Relaxed structures from a DFT study of these cases:
- tetrakis(dimethylamido)hafnium adsorbed on a full inhibitor layer of butyltrihydroxysilane (bound by Si(nBu)(OH)3 + NH2* → SiC4H11O3* + NH3; 3.4 per nm²) on amorphous Si3N4 with 4.3 NH2 and 4.3 NH per nm²
- the reaction [C4H10O3Si]H* + Hf(NMe2)4 → [C4H10O3Si]Hf(NMe2)3* + HNMe2 (Hf(NMe2)4 = tetrakis(dimethylamido)hafnium) at a full inhibitor layer of butyltrihydroxysilane (bound by Si(nBu)(OH)3 + NH2* → SiC4H11O3* + NH3; 3.4 per nm²) on amorphous Si3N4 with 4.3 NH2 and 4.3 NH per nm²
- the reaction N-H* + Hf(NMe2)4 → N-Hf(NMe2)3* + HNMe2 (Hf(NMe2)4 = tetrakis(dimethylamido)hafnium) at a full inhibitor layer of butyltrihydroxysilane (bound by Si(nBu)(OH)3 + NH2* → SiC4H11O3* + NH3; 3.4 per nm²) on amorphous Si3N4 with 4.3 NH2 and 4.3 NH per nm²
- tetrakis(dimethylamido)hafnium adsorbed on a full inhibitor layer of butyltrihydroxysilane (bound by Si(nBu)(OH)3 + NH2* → SiC4H11O3* + NH3; 3.4 per nm²), less one molecule per cell, on amorphous Si3N4 with 4.3 NH2 and 4.3 NH per nm²
- the reaction [C4H10O3Si]H* + Hf(NMe2)4 → [C4H10O3Si]Hf(NMe2)3* + HNMe2 (Hf(NMe2)4 = tetrakis(dimethylamido)hafnium) at a full inhibitor layer of butyltrihydroxysilane (bound by Si(nBu)(OH)3 + NH2* → SiC4H11O3* + NH3; 3.4 per nm²), less one molecule per cell, on amorphous Si3N4 with 4.3 NH2 and 4.3 NH per nm²
- the reaction N-H* + Hf(NMe2)4 → N-Hf(NMe2)3* + HNMe2 (Hf(NMe2)4 = tetrakis(dimethylamido)hafnium) at a full inhibitor layer of butyltrihydroxysilane (bound by Si(nBu)(OH)3 + NH2* → SiC4H11O3* + NH3; 3.4 per nm²), less one molecule per cell, on amorphous Si3N4 with 4.3 NH2 and 4.3 NH per nm²

They can include metastable forms and reference structures, such as a clean host or a free molecule. Learned potentials proposed many of the starting structures, and made any amorphous part.

A slab (C24H88HfN46O12Si35), relaxed in r2SCAN+rVV10 with the first 39 atoms held:
206
Lattice="10.7284 0 0 0.5929 10.8538 0 0 0 32.5" pbc="T T F"
H 2.188 4.547 6
H 5.754 2.33 6.18
H 10.494 4.261 6.169
H 3.997 7.335 6.398
H 6.981 8.052 6.418
H 3.483 2.948 6.589
H 6.258 10.457 6.727
H 5.228 4.859 6.786
Si 1.007 4.577 6.898
H 1.956 8.568 7.009
H 10.335 1.802 7.179
N 3.734 6.919 7.282
Si 5.192 1.868 7.478
N 3.711 2.662 7.536
N 8.811 6.255 7.483
H 2.967 10.382 7.474
N 5.474 0.144 7.553
H 8.732 0.884 7.606
H 11.187 8.916 7.608
N 0.959 6.191 7.706
Si 7.428 7.49 7.714
N 8.138 0.096 7.828
Si 4.791 5.75 7.882
Si 2.231 7.385 7.867
N 10.335 8.554 8.019
N 1.193 3.546 8.275
Si 10.277 6.88 8.401
N 3.258 10.443 8.433
Si 10.619 2.415 8.501
N 6.178 6.616 8.522
Si 6.697 0.455 8.707
N 6.376 2.136 8.839
Si 2.889 3.427 8.774
Si 9.291 9.658 8.783
Si 8.696 4.95 8.914
N 7.897 8.588 8.904
N 9.094 3.269 8.985
N 3.942 4.813 9.137
N 2.371 7.853 9.543
Si 2.262 0.795 9.613
N 0.546 1.144 9.555
Si 3.483 9.256 9.629
Si 7.489 3.033 9.84
N 9.784 5.98 9.787
N 7.275 4.748 9.894
N 3.085 2.263 9.998
N 4.979 8.631 9.989
Si 6.629 8.935 10.018
Si 6.417 6.203 10.221
N 7.105 10.539 10.336
N 9.652 10.535 10.295
Si 3.932 5.071 10.83
N 3.404 10.551 10.807
Si 10.523 0.284 10.888
Si 1.999 7.056 11.102
N 5.006 6.269 11.234
N 6.944 7.642 11.157
N 2.319 5.331 11.31
Si 10.033 5.753 11.447
N 7.753 2.457 11.457
Si 8.439 10.326 11.489
Si 3.642 2.444 11.63
N 4.653 3.776 11.639
Si 4.794 7.941 11.631
N 0.973 9.698 11.603
N 0.409 7.047 11.727
N 10.511 4.107 11.76
N 3.074 7.991 12.148
N 4.721 1.249 12.224
N 10.454 1.369 12.254
Si 9.405 2.794 12.279
N 8.998 8.846 12.292
Si 4.343 10.704 12.26
Si 1.412 4.238 12.362
Si 10.662 8.558 12.371
Si 6.443 1.729 12.518
H 5.013 4.063 12.543
N 8.726 6.045 12.512
N 2.202 2.696 12.571
Si 7.939 7.528 12.55
N 5.198 9.285 12.67
Si 2.159 9.369 12.816
N 7.311 0.309 12.865
H 6.1 9.43 13.094
Si 1.233 1.412 13.226
H 8.562 5.32 13.214
N 2.318 0 13.316
O 6.262 2.673 13.832
H 8.054 10.752 13.781
N 9.01 3.333 13.856
O 1.262 4.865 13.854
H 3.211 6.826 13.896
O 7.118 7.705 13.938
N 0.882 8.761 13.854
H 8.377 2.796 14.43
H 9.829 3.593 14.394
H 1.043 7.982 14.481
H 3.874 1.509 14.7
O 0.778 1.767 14.74
O 3.282 6.332 14.731
H 10.999 9.91 14.941
Si 2.026 5.387 15.203
O 4.198 2.059 15.424
Si 5.797 2.515 15.405
Si 7.329 8.241 15.474
O 8.021 9.741 15.489
H 10.75 6.76 15.565
H 8.987 9.929 15.586
O 10.576 10.555 15.586
H 5.085 9.144 15.737
H 3.124 3.46 15.784
H 6.822 0.489 15.93
H 6.969 4.545 15.918
H 5.243 4.831 15.92
Si 0.215 0.95 16.056
O 2.588 4.191 16.138
O 8.337 7.14 16.135
O 6.738 1.434 16.158
C 0.746 6.264 16.221
H 5.151 7.455 16.151
C 6.012 4.127 16.259
C 5.686 8.403 16.282
H 9.395 2.775 16.499
H 10.885 5.474 16.708
O 1.516 0.299 16.811
H 2.335 0.803 16.763
H 1.916 7.994 16.817
H 8.818 7.363 16.938
C 9.946 2.073 17.135
C 1.272 7.235 17.279
H 10.344 8.596 17.373
H 9.167 1.469 17.61
H 0.846 3.379 17.743
C 6.015 4.029 17.79
C 5.761 8.771 17.77
H 6.174 9.78 17.89
H 1.914 6.691 17.982
H 3.731 9.43 18.009
H 6.79 3.322 18.104
H 5.065 3.621 18.149
H 7.192 5.795 18.065
C 10.9 7.946 18.062
C 10.726 2.855 18.198
H 9.375 4.526 18.192
H 5.464 6.061 18.158
H 3.959 7.714 18.226
H 3.491 2.209 18.289
H 6.458 8.099 18.286
C 6.261 5.373 18.458
H 10.201 7.196 18.462
C 4.402 8.688 18.455
H 4.505 0.781 18.564
H 8.194 10.712 18.639
H 1.404 9.549 18.826
H 0.432 2.155 18.923
C 9.846 3.863 18.931
C 3.728 1.408 19.01
H 2.817 0.798 19.118
C 0.712 8.793 19.205
H 7.35 1.488 19.257
H 9.02 3.334 19.42
C 7.691 0.483 19.543
H 0.717 5.215 19.487
H 10.638 9.304 19.739
H 8.764 0.56 19.786
H 1.25 8.17 19.925
C 10.609 4.69 19.956
C 6.325 5.281 19.974
C 4.473 8.87 19.963
H 3.111 3.785 20.081
H 7.796 8.784 20.156
H 4.98 9.802 20.226
N 4.16 1.95 20.278
H 7.091 4.57 20.294
H 5.376 4.933 20.39
H 9.968 5.435 20.432
H 6.556 6.249 20.427
H 5.032 8.055 20.429
H 3.479 8.893 20.411
N 7.502 10.818 20.643
H 0.294 4.055 20.743
C 3.209 2.927 20.766
H 2.204 2.49 20.881
C 7.877 9.475 21.011
H 8.916 9.424 21.37
Hf 5.667 1.312 21.51
H 3.507 3.32 21.744
H 8.684 2.029 21.771
H 7.226 9.104 21.804
H 8.618 3.787 21.988
H 2.84 0.158 22.116
N 6.815 2.755 22.401
C 8.259 2.826 22.388
H 6.491 4.811 22.817
N 4.715 0.367 23.033
C 3.934 10.766 23.055
C 6.248 3.812 23.21
H 3.872 9.675 23.191
H 5.157 3.73 23.256
H 8.681 2.725 23.4
H 2.776 0.375 23.877
H 6.618 3.769 24.246
C 5.393 0.094 24.285
H 6.423 0.462 24.254
H 6.02 9.87 24.501
H 4.89 0.581 25.134

A slab (C24H88HfN46O12Si35), relaxed in r2SCAN+rVV10 with the first 39 atoms held:
206
Lattice="10.7284 0 0 0.5929 10.8538 0 0 0 32.5" pbc="T T F"
H 2.188 4.547 6
H 5.754 2.33 6.18
H 10.494 4.261 6.169
H 3.997 7.335 6.398
H 6.981 8.052 6.418
H 3.483 2.948 6.589
H 6.258 10.457 6.727
H 5.228 4.859 6.786
Si 1.007 4.577 6.898
H 1.956 8.568 7.009
H 10.335 1.802 7.179
N 3.734 6.919 7.282
Si 5.192 1.868 7.478
N 3.711 2.662 7.536
N 8.811 6.255 7.483
H 2.967 10.382 7.474
N 5.474 0.144 7.553
H 8.732 0.884 7.606
H 11.187 8.916 7.608
N 0.959 6.191 7.706
Si 7.428 7.49 7.714
N 8.138 0.096 7.828
Si 4.791 5.75 7.882
Si 2.231 7.385 7.867
N 10.335 8.554 8.019
N 1.193 3.546 8.275
Si 10.277 6.88 8.401
N 3.258 10.443 8.433
Si 10.619 2.415 8.501
N 6.178 6.616 8.522
Si 6.697 0.455 8.707
N 6.376 2.136 8.839
Si 2.889 3.427 8.774
Si 9.291 9.658 8.783
Si 8.696 4.95 8.914
N 7.897 8.588 8.904
N 9.094 3.269 8.985
N 3.942 4.813 9.137
N 2.371 7.853 9.543
Si 2.262 0.795 9.612
N 0.546 1.143 9.555
Si 3.482 9.256 9.629
Si 7.49 3.032 9.839
N 9.782 5.982 9.787
N 7.276 4.748 9.896
N 3.087 2.262 9.997
N 4.98 8.632 9.99
Si 6.629 8.935 10.019
Si 6.417 6.203 10.222
N 7.106 10.538 10.337
N 9.654 10.531 10.295
Si 3.931 5.071 10.829
N 3.402 10.551 10.807
Si 10.524 0.283 10.888
Si 1.998 7.058 11.103
N 5.005 6.269 11.234
N 6.941 7.644 11.164
N 2.318 5.332 11.306
Si 10.03 5.755 11.447
N 7.753 2.454 11.455
Si 8.441 10.321 11.488
Si 3.643 2.444 11.628
N 4.653 3.776 11.638
Si 4.796 7.941 11.632
N 0.973 9.698 11.608
N 0.409 7.048 11.73
N 10.507 4.106 11.752
N 3.075 7.991 12.15
N 4.721 1.248 12.221
N 10.453 1.368 12.253
Si 9.404 2.794 12.275
N 8.999 8.843 12.292
Si 4.342 10.702 12.259
Si 1.408 4.237 12.352
Si 10.663 8.558 12.377
Si 6.444 1.724 12.513
H 5.013 4.063 12.543
N 8.725 6.045 12.515
N 2.201 2.698 12.567
Si 7.939 7.528 12.558
N 5.196 9.284 12.676
Si 2.16 9.369 12.82
N 7.306 0.301 12.865
H 6.106 9.44 13.079
Si 1.233 1.414 13.223
H 8.558 5.317 13.212
N 2.317 0.001 13.317
O 6.267 2.666 13.829
O 1.246 4.872 13.84
H 8.077 10.761 13.783
N 9.01 3.333 13.852
H 3.223 6.807 13.896
N 0.883 8.763 13.861
O 7.128 7.706 13.953
H 8.387 2.792 14.433
H 9.832 3.599 14.383
H 1.043 7.98 14.483
H 3.887 1.46 14.694
O 0.782 1.781 14.733
O 3.294 6.3 14.722
H 11.057 9.933 15.009
Si 2.022 5.371 15.188
O 4.205 2.009 15.422
Si 5.8 2.488 15.397
Si 7.325 8.246 15.489
O 8.074 9.72 15.499
H 10.75 6.744 15.587
H 9.035 9.894 15.627
H 3.108 3.43 15.735
H 5.373 4.857 15.737
O 10.653 10.565 15.673
H 5.14 9.298 15.752
H 6.857 0.477 15.928
Si 0.258 1.005 16.087
O 6.758 1.422 16.15
O 2.563 4.147 16.1
H 5.078 7.597 16.123
H 6.996 4.416 16.233
C 0.764 6.254 16.227
O 8.263 7.109 16.194
C 5.949 4.092 16.273
C 5.681 8.5 16.278
H 9.498 2.891 16.475
H 2.403 0.944 16.732
H 10.919 5.467 16.736
H 1.943 7.994 16.776
O 1.59 0.443 16.861
H 8.705 7.314 17.022
C 9.97 2.151 17.131
C 1.315 7.236 17.262
H 10.359 8.556 17.375
H 9.134 1.586 17.553
H 4.418 3.686 17.73
C 5.466 3.998 17.722
H 0.893 3.375 17.821
C 5.786 8.828 17.774
H 5.144 6.106 17.872
H 6.282 9.797 17.914
H 1.98 6.702 17.953
H 3.804 9.623 18.027
C 10.959 7.948 18.064
C 10.737 2.88 18.24
H 9.461 4.612 18.233
H 6.024 3.22 18.256
H 3.924 7.9 18.288
H 6.425 8.086 18.272
C 5.573 5.309 18.486
H 10.294 7.196 18.515
C 4.435 8.849 18.478
H 6.63 5.564 18.631
H 7.624 0.067 18.669
H 1.457 9.604 18.718
H 4.239 1.144 18.831
H 0.39 2.151 18.964
C 9.886 3.916 18.968
H 3.12 2.5 19.056
C 0.796 8.85 19.151
H 7.387 1.667 19.368
H 9.029 3.422 19.439
H 2.637 0.869 19.54
C 3.489 1.566 19.506
C 7.741 0.654 19.593
H 0.806 5.197 19.555
H 3.772 5.119 19.662
H 10.732 9.367 19.694
H 8.822 0.724 19.802
C 4.849 5.231 19.821
H 1.374 8.268 19.874
C 10.682 4.686 20.013
C 4.554 9.073 19.977
H 7.905 8.931 20.09
H 5.075 10.007 20.191
H 5.186 4.361 20.389
H 5.006 6.119 20.434
H 10.072 5.438 20.519
H 5.125 8.271 20.45
H 3.574 9.116 20.456
N 7.007 0.078 20.697
N 4.048 1.794 20.817
H 0.349 4.01 20.776
C 8.013 9.577 20.977
H 2.86 3.474 21.349
H 9.069 9.527 21.285
C 3.102 2.458 21.692
Hf 5.77 1.28 21.775
H 2.157 1.897 21.769
H 7.408 9.152 21.779
H 8.823 3.594 22.008
H 8.682 1.837 22.177
H 6.815 4.997 22.349
N 6.872 2.881 22.423
C 8.312 2.792 22.561
H 3.502 2.542 22.713
H 3.989 10.404 22.651
H 5.296 4.221 22.802
C 6.381 4.152 22.906
N 5.253 0.176 23.401
C 4.616 10.279 23.536
H 8.628 2.876 23.613
H 4.811 9.203 23.658
H 6.627 4.303 23.968
H 4.035 10.604 24.413
H 7.003 0.643 24.465
C 6.089 0.054 24.576
H 6.976 9.863 24.758
H 5.574 0.409 25.482

A slab (C24H88HfN46O12Si35), relaxed in r2SCAN+rVV10 with the first 39 atoms held:
206
Lattice="10.7284 0 0 0.5929 10.8538 0 0 0 32.5" pbc="T T F"
H 2.188 4.547 6
H 5.754 2.33 6.18
H 10.494 4.261 6.169
H 3.997 7.335 6.398
H 6.981 8.052 6.418
H 3.483 2.948 6.589
H 6.258 10.457 6.727
H 5.228 4.859 6.786
Si 1.007 4.577 6.898
H 1.956 8.568 7.009
H 10.335 1.802 7.179
N 3.734 6.919 7.282
Si 5.192 1.868 7.478
N 3.711 2.662 7.536
N 8.811 6.255 7.483
H 2.967 10.382 7.474
N 5.474 0.144 7.553
H 8.732 0.884 7.606
H 11.187 8.916 7.608
N 0.959 6.191 7.706
Si 7.428 7.49 7.714
N 8.138 0.096 7.828
Si 4.791 5.75 7.882
Si 2.231 7.385 7.867
N 10.335 8.554 8.019
N 1.193 3.546 8.275
Si 10.277 6.88 8.401
N 3.258 10.443 8.433
Si 10.619 2.415 8.501
N 6.178 6.616 8.522
Si 6.697 0.455 8.707
N 6.376 2.136 8.839
Si 2.889 3.427 8.774
Si 9.291 9.658 8.783
Si 8.696 4.95 8.914
N 7.897 8.588 8.904
N 9.094 3.269 8.985
N 3.942 4.813 9.137
N 2.371 7.853 9.543
Si 2.262 0.796 9.613
N 0.546 1.144 9.555
Si 3.482 9.256 9.629
Si 7.489 3.033 9.841
N 9.784 5.98 9.787
N 7.275 4.748 9.895
N 3.085 2.263 9.998
N 4.979 8.632 9.989
Si 6.628 8.936 10.018
Si 6.416 6.203 10.221
N 7.106 10.539 10.336
N 9.653 10.533 10.295
Si 3.932 5.071 10.83
N 3.402 10.551 10.807
Si 10.523 0.285 10.889
Si 1.999 7.057 11.103
N 5.006 6.269 11.234
N 6.942 7.643 11.159
N 2.319 5.332 11.308
Si 10.033 5.754 11.447
N 7.751 2.457 11.459
Si 8.439 10.324 11.489
Si 3.643 2.445 11.631
N 4.653 3.776 11.64
Si 4.796 7.942 11.632
N 0.973 9.699 11.605
N 0.41 7.047 11.727
N 10.511 4.107 11.758
N 3.075 7.992 12.148
N 4.722 1.248 12.218
N 10.453 1.37 12.254
Si 9.404 2.795 12.277
N 8.999 8.844 12.291
Si 4.343 10.704 12.259
Si 1.412 4.239 12.36
Si 10.663 8.558 12.372
Si 6.441 1.726 12.52
H 5.011 4.064 12.545
N 8.726 6.044 12.511
N 2.201 2.697 12.569
Si 7.939 7.527 12.552
N 5.198 9.285 12.672
Si 2.16 9.37 12.817
N 7.308 0.305 12.865
H 6.104 9.436 13.087
Si 1.233 1.414 13.225
H 8.562 5.318 13.212
N 2.319 0.001 13.317
O 6.26 2.661 13.841
H 8.06 10.754 13.781
N 9.006 3.338 13.852
O 1.26 4.868 13.851
H 3.218 6.825 13.895
O 7.117 7.703 13.94
N 0.883 8.762 13.855
H 8.359 2.816 14.422
H 9.823 3.594 14.395
H 1.043 7.985 14.484
O 0.777 1.768 14.739
O 3.291 6.325 14.726
H 3.84 1.447 14.754
H 10.997 9.915 14.939
Si 2.026 5.39 15.199
O 4.171 2.059 15.424
Si 5.772 2.498 15.408
Si 7.32 8.238 15.476
O 8.023 9.733 15.493
H 10.749 6.765 15.564
H 8.989 9.921 15.59
O 10.571 10.56 15.582
H 5.084 9.173 15.735
H 3.107 3.454 15.776
H 5.352 4.872 15.789
H 6.807 0.475 15.933
H 7.024 4.426 16.047
Si 0.203 0.958 16.053
O 2.58 4.19 16.135
O 8.308 7.125 16.147
O 6.703 1.415 16.17
C 0.75 6.27 16.217
H 5.127 7.486 16.155
C 5.991 4.112 16.256
C 5.678 8.427 16.281
H 9.421 2.817 16.467
H 10.893 5.478 16.704
O 1.494 0.302 16.823
H 1.915 8.004 16.815
H 2.293 0.839 16.853
H 8.754 7.327 16.974
C 9.932 2.096 17.115
C 1.276 7.241 17.276
H 10.336 8.587 17.376
H 9.122 1.514 17.566
H 0.86 3.344 17.769
C 5.765 4.079 17.772
C 5.765 8.802 17.767
H 6.147 9.825 17.874
H 4.699 3.947 17.982
H 5.745 6.199 17.999
H 1.921 6.697 17.976
H 3.712 9.376 18.022
H 9.451 4.593 18.124
C 10.901 7.943 18.063
C 10.705 2.855 18.2
H 6.274 3.212 18.209
H 7.32 5.477 18.236
H 3.503 2.2 18.305
H 4.02 7.675 18.273
H 6.495 8.161 18.278
C 6.254 5.347 18.455
H 10.209 7.187 18.463
C 4.421 8.674 18.475
H 4.525 0.78 18.578
H 8.192 10.766 18.668
H 1.399 9.551 18.826
H 0.358 2.146 18.944
C 9.84 3.907 18.888
C 3.735 1.393 19.019
H 2.83 0.771 19.11
C 0.711 8.792 19.205
H 7.347 1.541 19.29
H 8.957 3.426 19.327
H 0.748 5.173 19.533
C 7.697 0.537 19.57
H 10.635 9.3 19.74
H 8.772 0.62 19.801
H 1.252 8.171 19.925
C 10.588 4.693 19.954
C 6.029 5.343 19.959
C 4.502 8.892 19.977
H 3.053 3.732 20.094
H 4.961 5.347 20.198
H 7.832 8.836 20.184
H 4.954 9.858 20.214
N 4.145 1.925 20.298
H 6.457 4.449 20.42
H 9.962 5.472 20.396
H 6.48 6.218 20.434
H 3.513 8.865 20.439
H 5.114 8.123 20.452
N 6.931 0.012 20.68
C 3.177 2.886 20.787
H 10.922 4.038 20.763
H 2.183 2.429 20.919
C 7.915 9.525 21.04
H 8.958 9.482 21.389
Hf 5.648 1.32 21.548
H 8.616 2.351 21.645
H 3.48 3.297 21.756
H 7.275 9.146 21.839
H 8.332 4.087 21.865
H 2.847 0.102 22.135
C 8.139 3.091 22.294
N 6.723 2.826 22.425
H 6.128 4.817 22.87
N 4.701 0.378 23.074
C 3.929 10.752 23.09
H 8.649 3.057 23.269
C 6.084 3.798 23.286
H 3.883 9.667 23.267
H 5.03 3.548 23.443
H 2.747 0.381 23.885
C 5.367 0.15 24.342
H 6.386 0.546 24.319
H 6.559 3.828 24.279
H 6.02 9.932 24.581
H 4.838 0.639 25.173

A slab (C16H64N42O12Si35), relaxed in r2SCAN+rVV10 with the first 39 atoms held:
169
Lattice="10.7284 0 0 0.5929 10.8538 0 0 0 27.5" pbc="T T F"
H 2.188 4.547 6
H 5.754 2.33 6.18
H 10.494 4.261 6.169
H 3.997 7.335 6.398
H 6.981 8.052 6.417
H 3.483 2.948 6.589
H 6.258 10.457 6.727
H 5.228 4.859 6.786
Si 1.007 4.577 6.898
H 1.956 8.568 7.009
H 10.335 1.802 7.178
N 3.734 6.919 7.282
Si 5.192 1.868 7.478
N 3.711 2.662 7.536
N 8.811 6.255 7.483
H 2.967 10.382 7.474
N 5.474 0.144 7.553
H 8.732 0.884 7.605
H 11.187 8.916 7.608
N 0.959 6.191 7.706
Si 7.428 7.49 7.714
N 8.138 0.096 7.828
Si 4.791 5.75 7.882
Si 2.231 7.385 7.867
N 10.335 8.554 8.019
N 1.193 3.546 8.275
Si 10.277 6.88 8.401
N 3.258 10.443 8.433
Si 10.619 2.415 8.501
N 6.178 6.616 8.522
Si 6.697 0.455 8.707
N 6.376 2.136 8.839
Si 2.889 3.427 8.774
Si 9.291 9.658 8.783
Si 8.696 4.95 8.914
N 7.897 8.588 8.904
N 9.094 3.269 8.985
N 3.942 4.813 9.137
N 2.371 7.853 9.543
Si 2.261 0.795 9.613
N 0.545 1.144 9.554
Si 3.483 9.256 9.628
Si 7.49 3.033 9.839
N 9.784 5.979 9.787
N 7.276 4.749 9.895
N 3.084 2.262 9.999
N 4.98 8.632 9.989
Si 6.629 8.936 10.018
Si 6.417 6.203 10.222
N 7.104 10.539 10.336
N 9.651 10.536 10.295
Si 3.932 5.071 10.83
N 3.403 10.55 10.807
Si 10.522 0.286 10.888
Si 1.998 7.056 11.1
N 5.006 6.268 11.233
N 6.942 7.644 11.161
N 2.319 5.332 11.308
Si 10.031 5.754 11.447
N 7.754 2.458 11.457
Si 8.438 10.326 11.489
Si 3.641 2.445 11.631
N 4.652 3.775 11.637
Si 4.796 7.941 11.629
N 0.972 9.7 11.603
N 0.408 7.048 11.725
N 10.509 4.109 11.765
N 3.075 7.991 12.144
N 4.719 1.249 12.223
N 10.453 1.37 12.254
Si 9.404 2.795 12.282
N 8.998 8.846 12.29
Si 4.343 10.703 12.259
Si 1.412 4.242 12.364
Si 10.662 8.559 12.37
Si 6.443 1.73 12.514
H 5.017 4.062 12.54
N 8.724 6.045 12.512
N 2.202 2.7 12.575
Si 7.939 7.529 12.554
N 5.196 9.283 12.672
Si 2.161 9.369 12.812
N 7.31 0.309 12.865
H 6.096 9.426 13.102
Si 1.231 1.415 13.227
H 8.56 5.322 13.215
N 2.316 0.001 13.316
O 6.256 2.679 13.824
H 8.059 10.751 13.779
N 9.009 3.326 13.862
O 1.265 4.88 13.853
H 3.249 6.822 13.865
N 0.888 8.754 13.85
O 7.129 7.704 13.95
H 8.393 2.774 14.441
H 9.83 3.592 14.396
H 1.051 7.967 14.466
H 3.902 1.457 14.682
O 0.773 1.774 14.74
O 3.34 6.306 14.684
H 11.059 9.892 14.965
Si 2.073 5.388 15.182
O 4.216 1.989 15.425
Si 5.803 2.495 15.396
Si 7.368 8.247 15.48
O 8.089 9.734 15.462
H 10.82 6.778 15.612
H 9.053 9.915 15.584
O 10.654 10.525 15.633
H 3.143 3.434 15.735
H 5.144 9.189 15.725
H 5.264 4.828 15.793
H 6.882 0.498 15.912
Si 0.263 0.951 16.074
O 6.787 1.443 16.132
O 2.628 4.174 16.098
H 6.956 4.491 16.087
C 0.843 6.287 16.241
O 8.356 7.135 16.155
C 5.942 4.105 16.263
H 5.186 7.538 16.279
C 5.744 8.48 16.312
H 9.354 2.689 16.564
H 2.42 0.873 16.664
O 1.609 0.373 16.809
H 11.001 5.506 16.763
H 2.03 8.031 16.772
H 8.851 7.36 16.948
C 9.981 2.034 17.18
C 1.412 7.271 17.266
H 10.459 8.591 17.402
H 9.267 1.398 17.717
H 0.853 3.424 17.655
H 6.39 9.964 17.749
C 5.671 4.027 17.771
C 5.889 8.988 17.753
H 2.088 6.738 17.947
H 3.875 9.727 17.88
H 4.678 3.599 17.952
H 4.992 6.045 17.984
C 11.058 7.971 18.082
C 10.788 2.874 18.175
H 6.395 3.349 18.237
H 9.416 4.528 18.243
H 6.719 5.845 18.205
H 6.541 8.315 18.325
C 5.747 5.394 18.438
H 10.393 7.211 18.517
C 4.558 9.12 18.483
H 4.092 8.131 18.558
H 1.534 9.629 18.768
H 0.573 2.209 18.879
C 9.923 3.86 18.953
C 0.891 8.854 19.188
H 9.125 3.315 19.47
H 0.805 5.222 19.452
H 10.825 9.343 19.755
H 5.142 10.73 19.81
C 5.541 5.339 19.944
H 1.487 8.263 19.888
C 4.707 9.729 19.869
C 10.729 4.677 19.953
H 4.563 4.917 20.191
H 6.3 4.713 20.42
H 5.597 6.332 20.394
H 3.744 9.815 20.375
H 10.109 5.405 20.481
H 5.362 9.122 20.499
H 0.464 4.029 20.701
